Relaxed structures: P-3m1 Ti2O(0001) on F-43m InAs(111)A

9 cells of Ti2O(0001) on 4 of InAs(111)A, with [1-210] along [10-1]; the film is strained by −2.7% and −2.7% in the plane and +2.0% along its normal. The learned potential PET-MAD placed the film on the substrate, for up to three pairs of terminations. DFT then relaxed up to 6 Å on each side of the interface, with the rest of the substrate held and the rest of the film rigid, and the same atoms of each slab alone.

The interface (28 As, 28 In, 27 O and 54 Ti atoms), relaxed in r2SCAN+rVV10:
137
Lattice="8.6093 0 0 -4.3047 7.4559 0 0 0 51.2" pbc="T T F"
In 0.003 7.455 6.529
As 0 2.475 7.559
As 4.303 2.349 8.038
As -2.032 6.274 8.039
As 2.045 6.272 8.036
In 0.004 0.141 8.735
In -2.024 3.646 8.732
In 2.021 3.648 8.736
In 0.009 7.454 9.378
As -2.154 3.729 11.434
As 2.155 3.73 11.436
As 4.305 7.451 11.434
As 4.305 0.002 11.867
In 2.152 1.243 12.393
In 6.457 1.243 12.393
In 0 4.971 12.393
In 4.305 4.971 12.393
As 2.152 1.243 15.03
As 6.457 1.243 15.03
As 0 4.971 15.03
As 4.305 4.971 15.03
In 0 2.485 15.908
In 4.305 2.485 15.908
In -2.152 6.213 15.908
In 2.152 6.213 15.908
As 0 2.485 18.544
As 4.305 2.485 18.544
As -2.152 6.213 18.544
As 2.152 6.213 18.544
In 0 0 19.423
In 4.305 0 19.423
In -2.152 3.728 19.423
In 2.152 3.728 19.423
As 0 0 22.059
As 4.305 0 22.059
As -2.152 3.728 22.059
As 2.152 3.728 22.059
In 2.152 1.243 22.938
In 6.457 1.243 22.938
In 0 4.971 22.938
In 4.305 4.971 22.938
As 6.359 1.184 25.508
As 4.302 5.032 25.534
As 2.155 1.19 25.647
As 0.049 4.903 25.586
In -0.09 2.384 26.369
In 4.292 2.55 26.402
In -2.102 6.115 26.497
In 2.156 6.205 26.526
In -0.573 2.298 29.105
In 4.619 3.255 29.055
In 2.268 6.254 29.277
As -1.825 5.101 29.366
As -3.446 7.239 29.649
As 4.384 0.596 29.784
As 1.83 3.348 29.763
Ti -0.357 4.524 31.404
Ti 6.504 2.091 31.59
Ti 5.246 4.71 31.559
Ti -1.79 7.015 31.572
Ti 0.815 2.041 31.723
Ti 3.73 2.199 31.685
Ti 3.771 7.079 31.742
Ti 2.427 4.7 31.789
Ti 1.053 7.049 31.842
Ti -1.901 3.794 33.772
Ti -0.555 1.296 33.911
Ti 2.361 1.271 33.862
Ti 5.229 1.29 33.926
Ti 0.954 3.784 33.873
Ti 3.857 3.791 33.901
Ti -0.483 6.216 33.877
Ti -3.362 6.279 33.874
Ti 2.395 6.259 34.028
O 0.944 0.473 35.232
O 3.787 0.453 35.235
O 2.383 2.933 35.23
O -0.498 2.96 35.212
O 5.269 2.959 35.223
O -1.927 5.425 35.206
O 6.669 0.482 35.278
O 0.929 5.414 35.26
O 3.845 5.426 35.264
Ti 0.942 2.12 36.564
Ti 3.81 2.119 36.564
Ti 6.682 2.13 36.573
Ti -0.499 4.599 36.569
Ti 2.378 4.594 36.574
Ti 5.256 4.601 36.571
Ti -1.93 7.089 36.566
Ti 0.932 7.09 36.575
Ti 3.817 7.094 36.576
Ti -0.49 1.289 38.798
Ti 2.38 1.289 38.798
Ti 5.25 1.289 38.798
Ti -1.925 3.774 38.798
Ti 0.945 3.774 38.798
Ti 3.815 3.774 38.798
Ti -3.359 6.26 38.798
Ti -0.49 6.26 38.798
Ti 2.38 6.26 38.798
O 0.945 0.46 40.132
O 3.815 0.46 40.132
O 6.685 0.46 40.132
O -0.49 2.946 40.132
O 2.38 2.946 40.132
O 5.25 2.946 40.132
O -1.924 5.431 40.132
O 0.945 5.431 40.132
O 3.815 5.431 40.132
Ti 0.946 2.117 41.438
Ti 3.816 2.117 41.438
Ti 6.686 2.117 41.438
Ti -0.488 4.602 41.438
Ti 2.381 4.602 41.438
Ti 5.251 4.602 41.438
Ti -1.923 7.087 41.438
Ti 0.946 7.087 41.438
Ti 3.816 7.087 41.438
Ti -0.493 1.289 43.795
Ti 2.377 1.289 43.795
Ti 5.247 1.289 43.795
Ti -1.928 3.774 43.795
Ti 0.942 3.774 43.795
Ti 3.812 3.774 43.795
Ti -3.363 6.259 43.795
Ti -0.493 6.259 43.795
Ti 2.377 6.259 43.795
O 0.942 0.46 44.717
O 3.812 0.46 44.717
O 6.682 0.46 44.717
O -0.493 2.945 44.717
O 2.377 2.945 44.717
O 5.247 2.945 44.717
O -1.927 5.43 44.717
O 0.942 5.43 44.717
O 3.812 5.43 44.717

The strained slab of P-3m1 Ti2O(0001) alone (27 O and 54 Ti atoms), relaxed in r2SCAN+rVV10:
81
Lattice="8.6093 0 0 -4.3047 7.4559 0 0 0 26.88" pbc="T T F"
Ti 0.956 2.099 6.942
Ti 3.826 2.099 6.942
Ti 6.696 2.099 6.942
Ti -0.479 4.584 6.942
Ti 2.391 4.584 6.942
Ti 5.261 4.584 6.942
Ti -1.914 7.069 6.942
Ti 0.956 7.069 6.942
Ti 3.826 7.069 6.942
Ti -0.49 1.277 9.15
Ti 2.379 1.277 9.15
Ti 5.249 1.277 9.15
Ti -1.925 3.762 9.15
Ti 0.944 3.762 9.15
Ti 3.814 3.762 9.15
Ti -3.36 6.247 9.15
Ti -0.49 6.247 9.15
Ti 2.379 6.247 9.15
O 0.944 0.449 10.488
O 3.813 0.449 10.488
O 6.683 0.449 10.488
O -0.491 2.934 10.488
O 2.378 2.934 10.488
O 5.248 2.934 10.488
O -1.926 5.419 10.488
O 0.944 5.419 10.488
O 3.813 5.419 10.488
Ti 0.94 2.107 11.828
Ti 3.81 2.107 11.828
Ti 6.68 2.107 11.828
Ti -0.494 4.592 11.828
Ti 2.375 4.592 11.828
Ti 5.245 4.592 11.828
Ti -1.929 7.077 11.828
Ti 0.941 7.077 11.828
Ti 3.81 7.077 11.828
Ti -0.488 1.274 14.054
Ti 2.381 1.274 14.054
Ti 5.251 1.274 14.054
Ti -1.923 3.759 14.054
Ti 0.947 3.759 14.054
Ti 3.816 3.759 14.054
Ti -3.358 6.245 14.054
Ti -0.488 6.245 14.054
Ti 2.382 6.245 14.054
O 0.947 0.445 15.389
O 3.816 0.445 15.389
O 6.686 0.445 15.389
O -0.488 2.931 15.389
O 2.382 2.931 15.389
O 5.251 2.931 15.389
O -1.923 5.416 15.389
O 0.947 5.416 15.389
O 3.817 5.416 15.389
Ti 0.948 2.102 16.694
Ti 3.818 2.102 16.694
Ti 6.687 2.102 16.694
Ti -0.487 4.587 16.694
Ti 2.383 4.587 16.694
Ti 5.252 4.587 16.694
Ti -1.922 7.072 16.694
Ti 0.948 7.072 16.694
Ti 3.817 7.072 16.694
Ti -0.491 1.274 19.052
Ti 2.378 1.274 19.052
Ti 5.248 1.274 19.052
Ti -1.926 3.759 19.052
Ti 0.944 3.759 19.052
Ti 3.813 3.759 19.052
Ti -3.361 6.244 19.052
Ti -0.491 6.244 19.052
Ti 2.378 6.244 19.052
O 0.944 0.445 19.973
O 3.813 0.445 19.973
O 6.683 0.445 19.973
O -0.491 2.93 19.973
O 2.378 2.93 19.973
O 5.248 2.93 19.973
O -1.926 5.415 19.973
O 0.944 5.415 19.973
O 3.813 5.415 19.973

The interface (28 As, 28 In, 27 O and 54 Ti atoms), relaxed in r2SCAN+rVV10:
137
Lattice="8.6093 0 0 -4.3047 7.4559 0 0 0 51.2" pbc="T T F"
As 4.307 2.415 6.575
As -2.089 6.244 6.574
As 2.097 6.245 6.575
In 6.053 3.959 7.743
In 4.309 6.977 7.743
In 0.003 7.455 7.74
In 2.574 3.971 7.751
As 0 0.017 10.335
As -2.137 3.715 10.339
As 2.136 3.714 10.341
As 0 7.451 10.37
In 2.167 1.229 11.223
In 6.443 1.23 11.223
In -0.002 4.984 11.224
In 4.304 4.97 11.234
As 2.152 1.243 13.859
As 6.457 1.243 13.859
As 0 4.971 13.859
As 4.305 4.971 13.859
In 0 2.485 14.738
In 4.305 2.485 14.738
In -2.152 6.213 14.738
In 2.152 6.213 14.738
As 0 2.485 17.374
As 4.305 2.485 17.374
As -2.152 6.213 17.374
As 2.152 6.213 17.374
In 0 0 18.252
In 4.305 0 18.252
In -2.152 3.728 18.252
In 2.152 3.728 18.252
As 0 0 20.888
As 4.305 0 20.888
As -2.152 3.728 20.888
As 2.152 3.728 20.888
In 2.152 1.243 21.767
In 6.457 1.243 21.767
In 0 4.971 21.767
In 4.305 4.971 21.767
As 2.152 1.243 24.403
As 6.457 1.243 24.403
As 0 4.971 24.403
As 4.305 4.971 24.403
In 2.153 6.219 25.181
In -0.008 2.481 25.285
In 4.316 2.486 25.291
In -2.152 6.206 25.352
As 2.193 6.239 27.784
As 0.032 2.392 27.893
As 4.173 2.42 27.889
As -2.115 5.96 28.104
In 6.41 3.391 28.901
In 2.051 3.916 28.997
In 0.168 7.379 29.031
In 4.225 7.377 29.04
As 2.221 1.265 30.11
Ti -2.081 5.816 30.786
Ti 6.506 0.578 31.545
Ti -0.676 3.123 31.529
Ti 5.063 3.074 31.576
Ti 0.82 5.607 31.604
Ti 3.594 5.628 31.584
Ti 0.631 0.566 31.842
Ti 2.209 3.097 31.799
Ti 3.792 0.576 31.85
Ti -0.7 4.798 33.713
Ti 5.132 4.801 33.702
Ti 6.517 2.246 33.786
Ti -2.092 7.215 33.837
Ti 0.748 2.286 33.91
Ti 3.665 2.282 33.928
Ti 2.219 4.765 33.894
Ti 0.813 7.219 33.937
Ti 3.613 7.216 33.931
O -2.095 3.934 35.13
O 2.207 1.434 35.229
O -0.677 1.453 35.212
O 5.101 1.453 35.217
O 0.75 3.943 35.197
O 3.676 3.946 35.201
O -3.52 6.394 35.187
O -0.668 6.395 35.191
O 2.214 6.396 35.252
Ti 0.776 0.616 36.533
Ti 3.643 0.615 36.533
Ti 6.515 0.621 36.544
Ti -0.666 3.108 36.525
Ti 2.21 3.102 36.538
Ti 5.088 3.109 36.525
Ti -2.094 5.577 36.521
Ti 0.766 5.578 36.539
Ti 3.653 5.579 36.539
Ti 0.78 2.267 38.76
Ti 3.649 2.267 38.76
Ti 6.519 2.267 38.76
Ti -0.655 4.753 38.76
Ti 2.214 4.753 38.76
Ti 5.084 4.753 38.76
Ti -2.09 7.238 38.76
Ti 0.78 7.238 38.76
Ti 3.649 7.238 38.76
O -0.655 1.439 40.094
O 2.215 1.439 40.094
O 5.084 1.439 40.094
O -2.09 3.924 40.094
O 0.78 3.924 40.094
O 3.649 3.924 40.094
O -3.525 6.409 40.094
O -0.655 6.409 40.094
O 2.215 6.409 40.094
Ti 0.781 0.61 41.4
Ti 3.65 0.61 41.4
Ti 6.52 0.61 41.4
Ti -0.654 3.095 41.4
Ti 2.216 3.095 41.4
Ti 5.085 3.095 41.4
Ti -2.089 5.58 41.4
Ti 0.781 5.58 41.4
Ti 3.651 5.58 41.4
Ti 0.776 2.267 43.757
Ti 3.646 2.267 43.757
Ti 6.516 2.267 43.757
Ti -0.658 4.752 43.757
Ti 2.211 4.752 43.757
Ti 5.081 4.752 43.757
Ti -2.093 7.238 43.757
Ti 0.776 7.238 43.757
Ti 3.646 7.238 43.757
O -0.658 1.438 44.678
O 2.211 1.438 44.678
O 5.081 1.438 44.678
O -2.093 3.923 44.678
O 0.777 3.923 44.678
O 3.646 3.923 44.678
O -3.528 6.409 44.678
O -0.658 6.409 44.678
O 2.211 6.409 44.678
